Relaxed structures from a DFT study of As on Y's site in YAl3N4 (Cm)

They can include metastable forms and reference structures, such as a clean host or a free molecule. Learned potentials proposed many of the starting structures, and made any amorphous part.

A periodic cell (Al27AsN36Y8, charge +2), relaxed in HSE06:
72
Lattice="0 -9.8123 0 9.1326 0 5.0285 -8.6343 -4.9061 5.0669" pbc="T T T"
N 0.121 -8.439 1.128
N 0.12 -1.37 1.128
N 0.15 -4.906 1.301
Al 1.886 -8.232 2.041
Al 1.886 -1.577 2.041
Al 1.852 -4.904 2.071
Al -1.371 -8.233 2.405
Al -1.345 -4.907 2.4
Al -1.371 -1.58 2.403
N -1.216 -9.813 3.414
N -1.19 -6.584 3.354
N 4.704 -4.907 3.423
N -1.19 -3.23 3.352
N 4.775 -8.196 3.48
N 4.774 -1.619 3.478
N 1.292 -8.185 3.868
N 1.291 -4.903 3.933
N 1.294 -1.624 3.87
N -4.636 -9.809 3.964
N -4.648 -6.51 4.006
N -4.647 -3.297 4.005
Al 0.4 -9.811 4.433
Al 0.416 -6.547 4.402
Al 0.417 -3.26 4.401
Al -5.521 -11.446 4.485
Al -5.522 -8.174 4.485
Al 6.356 -8.123 4.52
Al 6.321 -4.904 4.453
Al 6.355 -1.685 4.519
Al -5.525 -4.904 4.591
Y -2.703 -9.814 5.045
As 9.101 -9.811 5.022
Y 3.206 -8.148 5.04
Y -2.667 -6.522 5.041
Y -2.665 -3.292 5.041
Y 3.209 -1.661 5.04
Y -8.614 -11.474 5.056
Y -8.614 -8.149 5.058
Y 3.207 -4.905 5.05
N 3.332 -9.811 6.348
N -2.573 -11.469 6.375
N -2.573 -8.158 6.375
N 3.299 -6.512 6.446
N 3.298 -3.299 6.446
N -5.853 -11.475 6.517
N 0.097 -9.811 6.478
N 6.007 -8.17 6.495
N -5.853 -8.145 6.517
N 0.121 -6.547 6.505
N -2.491 -4.906 6.458
N 5.998 -4.904 6.495
N 0.121 -3.263 6.505
N 6.007 -1.638 6.493
N -5.748 -4.904 6.565
Al -0.866 -11.44 7.128
Al 5.028 -9.81 7.12
Al -0.866 -8.183 7.127
Al -0.768 -4.905 7.122
Al 5.032 -6.517 7.154
Al 5.031 -3.292 7.153
Al 1.815 -13.034 7.526
Al -4.029 -11.466 7.516
Al 1.863 -9.814 7.478
Al -4.029 -8.162 7.516
Al 1.817 -6.593 7.525
Al -3.996 -4.907 7.542
N 1.986 -11.427 8.492
N 1.984 -8.201 8.492
N 1.77 -4.908 8.783
N -1.399 -11.432 9.012
N -1.399 -8.188 9.012
N -1.134 -4.904 9.167

A periodic cell (Al27AsN36Y8, charge +1, net moment 1 μB), relaxed in HSE06:
72
Lattice="0 -9.8123 0 9.1326 0 5.0285 -8.6343 -4.9061 5.0669" pbc="T T T"
N 0.105 -8.541 1.075
N 0.145 -4.912 1.269
N 0.152 -1.462 1.343
Al 1.852 -8.284 2.012
Al 1.839 -4.913 2.057
Al 1.893 -1.604 2.093
Al -1.352 -8.281 2.379
Al -1.333 -4.92 2.39
Al -1.365 -1.613 2.454
N -1.172 -6.612 3.317
N 4.706 -4.905 3.421
N -1.195 -3.276 3.394
N -1.234 -9.828 3.455
N 4.738 -8.184 3.466
N 4.75 -1.619 3.466
N 1.276 -8.21 3.855
N 1.291 -4.917 3.926
N 1.309 -1.641 3.945
N -4.642 -9.801 3.969
N -4.624 -6.512 3.995
N -4.627 -3.27 3.996
Al 0.417 -6.561 4.389
Al 0.415 -3.275 4.439
Al -5.528 -11.441 4.477
Al 0.392 -9.827 4.458
Al -5.519 -8.161 4.489
Al 6.337 -8.131 4.501
Al 6.33 -4.895 4.452
Al 6.347 -1.644 4.493
Al -5.515 -4.892 4.558
Y 3.184 -8.145 5.032
Y -2.643 -6.522 5.015
Y 3.21 -4.895 5.043
Y -8.613 -11.524 5.064
Y 3.228 -11.451 5.064
Y -2.722 -9.805 5.069
Y -8.618 -8.099 5.069
Y -2.673 -3.276 5.055
N -2.575 -11.456 6.396
N 3.334 -9.785 6.366
N -2.57 -8.138 6.379
N 3.314 -6.51 6.422
N -2.518 -4.91 6.429
N 3.324 -3.285 6.429
N -5.877 -11.492 6.504
N 0.096 -9.796 6.498
N -5.835 -8.162 6.528
N 6.009 -8.174 6.496
N 0.116 -6.532 6.496
N 6.008 -4.902 6.493
N 0.113 -3.26 6.513
N 6.015 -1.63 6.501
N -5.746 -4.926 6.554
Al -0.864 -11.431 7.142
Al 5.034 -9.799 7.126
Al -0.863 -8.161 7.136
Al 5.041 -6.524 7.139
Al -0.807 -4.893 7.138
Al 5.048 -3.282 7.148
Al 1.84 -13.042 7.524
Al -4.05 -11.464 7.516
Al 1.864 -9.79 7.499
Al -4.032 -8.158 7.515
Al 1.836 -6.538 7.536
Al -4.01 -4.908 7.529
N 1.98 -11.417 8.487
N 1.994 -8.167 8.498
N 1.893 -4.846 8.665
N -1.4 -11.426 9.02
N -1.411 -8.167 9.014
N -1.281 -14.667 9.111
As 0.457 -5.081 10.034

A periodic cell (Al27AsN36Y8), relaxed in HSE06:
72
Lattice="0 -9.8123 0 9.1326 0 5.0285 -8.6343 -4.9061 5.0669" pbc="T T T"
Y 0.007 -6.631 0.011
Y 0.007 -3.179 0.011
As -0.024 -9.809 0.092
N 0.269 -8.409 1.266
N 0.145 -4.905 1.25
N 0.268 -1.4 1.265
Al 1.842 -4.904 2.039
Al 1.981 -8.244 2.093
Al 1.981 -1.565 2.092
Al -1.306 -8.238 2.398
Al -1.325 -4.908 2.383
Al -1.304 -1.576 2.397
N -1.155 -6.576 3.33
N -1.154 -3.239 3.33
N -1.213 -9.814 3.439
N 4.712 -4.909 3.409
N 4.615 -8.092 3.453
N 4.616 -1.726 3.454
N 1.297 -8.182 3.933
N 1.296 -4.904 3.918
N 1.296 -1.626 3.933
N -4.631 -9.809 3.967
N -4.66 -6.533 3.975
N -4.659 -3.272 3.974
Al 6.265 -8.163 4.423
Al 0.419 -6.542 4.428
Al 6.331 -4.904 4.431
Al 0.419 -3.266 4.427
Al 6.265 -1.645 4.424
Al -5.535 -11.441 4.478
Al 0.406 -9.81 4.46
Al -5.535 -8.179 4.478
Al -5.502 -4.904 4.628
Y -2.687 -6.581 4.953
Y 3.22 -4.904 5.023
Y -2.686 -3.235 4.955
Y 3.181 -11.471 5.089
Y -2.704 -9.814 5.063
Y 3.182 -8.149 5.088
N -2.576 -4.909 6.194
N -2.573 -11.469 6.383
N 3.346 -9.81 6.397
N -2.574 -8.159 6.383
N 3.292 -6.487 6.444
N 3.293 -3.322 6.445
N -5.84 -11.444 6.493
N 0.09 -9.811 6.498
N -5.841 -8.177 6.494
N 6.024 -8.169 6.492
N 0.098 -6.526 6.517
N 6.004 -4.904 6.491
N 0.1 -3.285 6.52
N 6.027 -1.637 6.491
N -5.673 -4.904 6.593
Al -0.871 -11.459 7.139
Al 5.062 -9.81 7.121
Al -0.872 -8.164 7.138
Al 5.03 -6.524 7.132
Al -0.934 -4.906 7.091
Al 5.031 -3.284 7.133
Al -4.068 -11.438 7.488
Al 1.851 -9.814 7.505
Al -4.068 -8.191 7.488
Al 1.823 -6.525 7.568
Al -3.775 -4.909 7.636
Al 1.824 -3.29 7.569
N 1.967 -11.441 8.496
N 1.966 -8.186 8.495
N -1.919 -4.904 8.722
N 1.881 -4.907 8.789
N -1.411 -11.45 9.012
N -1.411 -8.169 9.012

A periodic cell (Al27AsN36Y8, charge +1, net moment 1 μB), relaxed in HSE06:
72
Lattice="0 -9.8123 0 9.1326 0 5.0285 -8.6343 -4.9061 5.0669" pbc="T T T"
As -0.039 -9.823 0.04
N 0.073 -8.418 1.224
N 0.07 -1.407 1.241
N 0.139 -4.906 1.28
Al 1.851 -8.241 2.045
Al 1.838 -4.904 2.06
Al 1.851 -1.573 2.051
Al -1.39 -11.403 2.445
Al -1.388 -8.229 2.439
Al -1.345 -4.909 2.401
N -1.198 -6.569 3.372
N 4.71 -4.908 3.417
N -1.198 -3.252 3.377
N -1.248 -9.814 3.464
N 4.754 -8.194 3.467
N 4.754 -1.623 3.467
N 1.272 -8.187 3.887
N 1.289 -4.904 3.926
N 1.274 -1.621 3.894
N -4.649 -9.808 3.97
N -4.61 -6.531 3.99
N -4.611 -3.271 3.988
N 7.392 -9.809 4.117
Al 0.406 -6.543 4.419
Al 0.406 -3.265 4.422
Al -5.522 -11.452 4.475
Al 0.379 -9.81 4.459
Al -5.521 -8.164 4.475
Al 6.341 -8.149 4.52
Al -5.519 -4.902 4.504
Al 6.331 -4.903 4.455
Al 6.341 -1.658 4.52
Y 3.197 -8.175 5.023
Y 3.217 -4.903 5.038
Y 3.201 -1.629 5.025
Y -8.609 -11.506 5.057
Y -2.733 -9.812 5.076
Y -8.61 -8.116 5.058
Y -2.656 -6.522 5.057
Y -2.659 -3.29 5.059
N -2.57 -11.469 6.394
N 3.334 -9.808 6.364
N -2.57 -8.155 6.393
N 3.347 -6.544 6.383
N 3.348 -3.263 6.382
N -5.865 -11.48 6.516
N 0.096 -9.809 6.499
N 6.007 -8.176 6.508
N -5.864 -8.141 6.518
N 0.117 -6.546 6.497
N -5.769 -4.906 6.539
N -2.494 -4.906 6.469
N 6.009 -4.904 6.49
N 0.117 -3.261 6.5
N 6.007 -1.631 6.509
Al -0.858 -11.446 7.139
Al 5.029 -9.809 7.129
Al -0.858 -8.174 7.138
Al 5.05 -6.531 7.137
Al 5.05 -3.276 7.137
Al -0.771 -4.904 7.162
Al -4.038 -11.469 7.519
Al 1.867 -9.811 7.494
Al -4.038 -8.159 7.518
Al 1.865 -6.56 7.49
Al -4.012 -4.909 7.531
Al 1.866 -3.25 7.487
N 1.992 -11.443 8.48
N 1.992 -8.18 8.482
N 2.011 -4.902 8.472
N -1.405 -11.443 9.021
N -1.405 -8.174 9.021

A periodic cell (Al27AsN36Y8, charge +2), relaxed in DD-RSH-CAM:
72
Lattice="0 -9.8123 0 9.1326 0 5.0285 -8.6343 -4.9061 5.0669" pbc="T T T"
N 0.119 -8.441 1.124
N 0.119 -1.368 1.124
N 0.146 -4.906 1.298
Al 1.885 -8.233 2.039
Al 1.885 -1.575 2.039
Al 1.846 -4.904 2.069
Al -1.369 -8.235 2.404
Al -1.342 -4.908 2.4
Al -1.369 -1.579 2.402
N -1.214 -9.814 3.413
N -1.189 -6.585 3.354
N 4.707 -4.907 3.427
N -1.189 -3.229 3.352
N 4.78 -8.197 3.482
N 4.778 -1.619 3.48
N 1.292 -8.185 3.866
N 1.29 -4.903 3.931
N 1.294 -1.623 3.867
N -4.636 -9.809 3.963
N -4.65 -6.509 4.007
N -4.649 -3.297 4.006
Al 0.399 -9.811 4.428
Al 0.416 -6.548 4.396
Al 0.416 -3.259 4.395
Al -5.522 -11.446 4.482
Al -5.523 -8.174 4.483
Al 6.358 -8.121 4.522
Al 6.321 -4.904 4.452
Al 6.356 -1.687 4.521
Al -5.528 -4.904 4.594
Y -2.703 -9.814 5.044
As 9.102 -9.81 5.024
Y 3.207 -8.15 5.038
Y -2.667 -6.522 5.042
Y 3.204 -4.906 5.05
Y -2.666 -3.292 5.041
Y 3.21 -1.661 5.038
Y -8.613 -11.475 5.054
Y -8.613 -8.148 5.056
N 3.331 -9.812 6.346
N -2.573 -11.468 6.374
N -2.574 -8.159 6.374
N 3.297 -6.514 6.444
N 3.296 -3.298 6.443
N -5.854 -11.475 6.519
N 0.095 -9.811 6.481
N 6.006 -8.17 6.498
N -5.855 -8.145 6.519
N 0.12 -6.547 6.51
N -2.489 -4.906 6.457
N 5.996 -4.904 6.501
N 0.12 -3.263 6.51
N 6.006 -1.638 6.497
N -5.746 -4.904 6.569
Al -0.87 -11.439 7.128
Al 5.024 -9.81 7.12
Al -0.87 -8.183 7.128
Al -0.768 -4.905 7.122
Al 5.026 -6.516 7.155
Al 5.025 -3.293 7.154
Al 1.817 -13.031 7.526
Al -4.023 -11.465 7.519
Al 1.867 -9.814 7.478
Al -4.023 -8.163 7.518
Al 1.818 -6.598 7.525
Al -3.99 -4.907 7.543
N 1.988 -11.426 8.492
N 1.987 -8.203 8.492
N 1.769 -4.909 8.79
N -1.399 -11.43 9.013
N -1.399 -8.188 9.013
N -1.127 -4.904 9.171

A periodic cell (Al27AsN36Y8, charge +1, net moment 1 μB), relaxed in DD-RSH-CAM:
72
Lattice="0 -9.8123 0 9.1326 0 5.0285 -8.6343 -4.9061 5.0669" pbc="T T T"
N 0.103 -8.545 1.066
N 0.142 -4.91 1.266
N 0.15 -1.454 1.337
Al 1.851 -8.285 2.009
Al 1.834 -4.912 2.055
Al 1.889 -1.602 2.09
Al -1.352 -8.282 2.377
Al -1.33 -4.92 2.39
Al -1.362 -1.61 2.453
N -1.171 -6.612 3.319
N 4.709 -4.905 3.425
N -1.193 -3.274 3.394
N -1.232 -9.827 3.452
N 4.743 -8.185 3.469
N 4.756 -1.618 3.468
N 1.277 -8.211 3.852
N 1.29 -4.917 3.924
N 1.309 -1.64 3.942
N -4.641 -9.801 3.968
N -4.627 -6.511 3.997
N -4.627 -3.271 3.997
Al 0.417 -6.561 4.382
Al 0.415 -3.274 4.434
Al -5.528 -11.44 4.474
Al 0.39 -9.827 4.452
Al -5.52 -8.161 4.486
Al 6.339 -8.13 4.503
Al 6.33 -4.896 4.451
Al 6.35 -1.646 4.493
Al -5.517 -4.89 4.56
Y 3.185 -8.145 5.033
Y -2.644 -6.522 5.018
Y 3.207 -4.897 5.044
Y -8.612 -11.524 5.062
Y -2.721 -9.806 5.066
Y -8.619 -8.095 5.064
Y -2.673 -3.277 5.054
Y 3.228 -1.64 5.061
N -2.575 -11.456 6.394
N 3.333 -9.787 6.363
N -2.572 -8.141 6.377
N 3.31 -6.511 6.423
N -2.518 -4.91 6.43
N 3.323 -3.285 6.427
N -5.878 -11.491 6.504
N 0.095 -9.797 6.5
N -5.837 -8.161 6.531
N 6.006 -8.174 6.499
N 0.113 -6.533 6.502
N 6.005 -4.902 6.498
N 0.113 -3.26 6.519
N 6.015 -1.631 6.504
N -5.746 -4.925 6.558
Al -0.867 -11.431 7.141
Al 5.03 -9.8 7.125
Al -0.867 -8.162 7.135
Al 5.035 -6.522 7.142
Al -0.807 -4.893 7.138
Al 5.043 -3.283 7.148
Al 1.844 -13.04 7.526
Al -4.042 -11.464 7.52
Al 1.869 -9.792 7.498
Al -4.026 -8.159 7.518
Al 1.835 -6.541 7.541
Al -4.005 -4.908 7.53
N 1.984 -11.417 8.487
N 1.998 -8.171 8.498
N 1.89 -4.842 8.675
N -1.4 -11.426 9.02
N -1.412 -8.169 9.014
N -1.27 -14.665 9.119
As 0.458 -5.082 10.032

A periodic cell (Al27AsN36Y8), relaxed in DD-RSH-CAM:
72
Lattice="0 -9.8123 0 9.1326 0 5.0285 -8.6343 -4.9061 5.0669" pbc="T T T"
Y 0.005 -6.633 0.009
Y 0.005 -3.177 0.009
As -0.007 -9.81 0.099
N 0.144 -4.905 1.248
N 0.271 -8.41 1.262
N 0.27 -1.399 1.261
Al 1.838 -4.904 2.037
Al 1.98 -8.244 2.09
Al 1.98 -1.564 2.089
Al -1.303 -8.239 2.397
Al -1.321 -4.908 2.383
Al -1.301 -1.575 2.396
N -1.153 -6.577 3.33
N -1.152 -3.238 3.33
N -1.208 -9.813 3.436
N 4.712 -4.909 3.412
N 4.618 -8.089 3.453
N 4.619 -1.728 3.454
N 1.299 -8.183 3.932
N 1.295 -4.903 3.917
N 1.298 -1.626 3.931
N -4.632 -9.809 3.967
N -4.659 -6.533 3.977
N -4.659 -3.272 3.976
Al 6.264 -8.165 4.417
Al 0.42 -6.543 4.422
Al 6.328 -4.904 4.429
Al 0.42 -3.265 4.421
Al 6.264 -1.644 4.418
Al -5.534 -11.44 4.477
Al 0.407 -9.81 4.456
Al -5.535 -8.179 4.477
Al -5.501 -4.904 4.629
Y -2.687 -6.582 4.955
Y 3.217 -4.904 5.026
Y -2.686 -3.234 4.957
Y 3.182 -11.472 5.087
Y -2.703 -9.813 5.058
Y 3.183 -8.148 5.087
N -2.576 -4.909 6.193
N -2.575 -11.466 6.381
N 3.344 -9.811 6.394
N -2.576 -8.161 6.38
N 3.29 -6.488 6.444
N 3.291 -3.321 6.445
N -5.84 -11.443 6.496
N 0.09 -9.811 6.5
N -5.841 -8.177 6.497
N 6.021 -8.17 6.495
N 0.096 -6.525 6.522
N 6.001 -4.904 6.498
N 0.098 -3.285 6.525
N 6.024 -1.637 6.494
N -5.678 -4.904 6.593
Al -0.876 -11.458 7.138
Al 5.056 -9.81 7.12
Al -0.876 -8.164 7.138
Al 5.025 -6.523 7.135
Al -0.94 -4.905 7.094
Al 5.026 -3.284 7.135
Al -4.064 -11.437 7.49
Al 1.855 -9.813 7.505
Al -4.063 -8.192 7.49
Al 1.826 -6.529 7.57
Al -3.768 -4.908 7.638
Al 1.826 -3.286 7.572
N 1.97 -11.439 8.498
N 1.969 -8.188 8.498
N -1.932 -4.904 8.718
N 1.885 -4.907 8.798
N -1.412 -11.449 9.011
N -1.412 -8.17 9.011

A periodic cell (Al27AsN36Y8, charge +1, net moment 1 μB), relaxed in DD-RSH-CAM:
72
Lattice="0 -9.8123 0 9.1326 0 5.0285 -8.6343 -4.9061 5.0669" pbc="T T T"
As -0.051 -9.821 0.059
N 0.061 -8.417 1.225
N 0.057 -1.405 1.241
N 0.135 -4.906 1.277
Al 1.848 -8.241 2.046
Al 1.846 -1.572 2.05
Al 1.83 -4.905 2.062
Al -1.396 -11.4 2.449
Al -1.391 -8.229 2.444
Al -1.341 -4.908 2.402
N -1.198 -6.567 3.377
N 4.712 -4.907 3.421
N -1.2 -3.25 3.382
N -1.252 -9.813 3.467
N 4.766 -8.196 3.47
N 4.765 -1.618 3.469
N 1.273 -8.19 3.888
N 1.288 -4.904 3.928
N 1.273 -1.619 3.893
N -4.651 -9.808 3.97
N -4.61 -6.532 3.989
N -4.61 -3.272 3.989
N 7.407 -9.81 4.134
Al 0.407 -6.544 4.412
Al 0.406 -3.264 4.415
Al -5.523 -11.453 4.468
Al 0.374 -9.811 4.454
Al -5.524 -8.164 4.47
Al 6.348 -8.147 4.527
Al -5.518 -4.903 4.499
Al 6.331 -4.904 4.456
Al 6.347 -1.661 4.526
Y 3.201 -8.172 5.018
Y 3.214 -4.904 5.039
Y 3.203 -1.635 5.018
Y -8.608 -11.508 5.058
Y -2.738 -9.812 5.076
Y -8.61 -8.116 5.06
Y -2.66 -6.516 5.059
Y -2.663 -3.296 5.062
N -2.574 -11.468 6.391
N 3.333 -9.809 6.358
N -2.575 -8.156 6.391
N 3.352 -6.549 6.374
N 3.351 -3.259 6.373
N -5.869 -11.479 6.516
N 0.094 -9.809 6.503
N 6.006 -8.178 6.513
N -5.868 -8.142 6.518
N 0.115 -6.551 6.502
N -5.775 -4.906 6.542
N -2.492 -4.906 6.471
N 6.009 -4.903 6.496
N 0.116 -3.258 6.504
N 6.004 -1.63 6.513
Al -0.866 -11.445 7.138
Al 5.022 -9.809 7.129
Al -0.866 -8.175 7.138
Al 5.048 -6.532 7.137
Al 5.047 -3.275 7.138
Al -0.769 -4.904 7.16
Al -4.03 -11.469 7.525
Al 1.874 -9.811 7.492
Al -4.031 -8.158 7.525
Al 1.872 -6.569 7.479
Al -4.006 -4.907 7.531
Al 1.872 -3.241 7.478
N 2.04 -4.902 8.433
N 1.993 -11.441 8.479
N 1.992 -8.181 8.48
N -1.401 -11.441 9.023
N -1.402 -8.177 9.023

A periodic cell (Al27AsN36Y8, charge +1, net moment 1 μB), relaxed in HSE06:
72
Lattice="0 -9.8123 0 9.1326 0 5.0285 -8.6343 -4.9061 5.0669" pbc="T T T"
N 0.108 -1.268 1.075
N 0.151 -8.351 1.345
N 0.145 -4.901 1.269
Al 1.854 -1.522 2.015
Al 1.891 -8.204 2.094
Al 1.839 -4.896 2.057
Al -1.35 -11.349 2.374
Al -1.332 -4.904 2.39
Al -1.367 -8.211 2.457
N -1.173 -3.209 3.312
N -1.2 -6.547 3.397
N 4.706 -4.915 3.42
N -1.235 -9.807 3.458
N 4.75 -8.203 3.466
N 4.739 -1.639 3.466
N 1.308 -8.165 3.947
N 1.293 -4.888 3.927
N 1.278 -1.602 3.859
N -4.642 -9.815 3.97
N -4.629 -6.534 4
N -4.623 -3.292 3.993
Al 0.413 -6.531 4.436
Al 0.414 -3.248 4.387
Al -5.519 -11.457 4.488
Al 0.394 -9.795 4.456
Al -5.53 -8.178 4.479
Al 6.345 -8.162 4.495
Al 6.33 -4.912 4.452
Al 6.339 -1.678 4.502
Al -5.514 -4.912 4.559
Y 3.212 -4.923 5.042
Y -2.642 -3.29 5.015
Y 3.19 -1.66 5.033
Y -8.619 -11.525 5.069
Y -2.722 -9.826 5.067
Y 3.23 -8.171 5.062
Y -8.612 -8.099 5.064
Y -2.677 -6.533 5.056
N -2.57 -11.489 6.378
N 3.336 -9.838 6.367
N -2.572 -8.171 6.393
N 3.322 -6.528 6.429
N -2.517 -4.902 6.429
N 3.313 -3.304 6.418
N -5.836 -11.459 6.527
N 0.095 -9.825 6.496
N 6.013 -8.176 6.503
N -5.878 -8.127 6.506
N 0.111 -6.547 6.51
N 6.007 -4.909 6.494
N 0.117 -3.275 6.498
N 6.009 -1.636 6.495
N -5.745 -4.88 6.555
Al -0.864 -11.46 7.137
Al 5.036 -9.823 7.128
Al -0.863 -8.19 7.143
Al -0.805 -4.914 7.138
Al 5.041 -3.286 7.139
Al 5.045 -6.526 7.151
Al -4.032 -11.476 7.515
Al 1.864 -9.846 7.498
Al -4.046 -8.169 7.514
Al 1.838 -6.595 7.524
Al -4.008 -4.915 7.529
Al 1.837 -3.284 7.535
N 1.994 -11.469 8.498
N 1.979 -8.22 8.487
N 1.893 -4.978 8.666
N -1.412 -11.451 9.015
N -1.399 -8.194 9.021
N -1.282 -4.951 9.11
As 0.456 -14.539 10.028
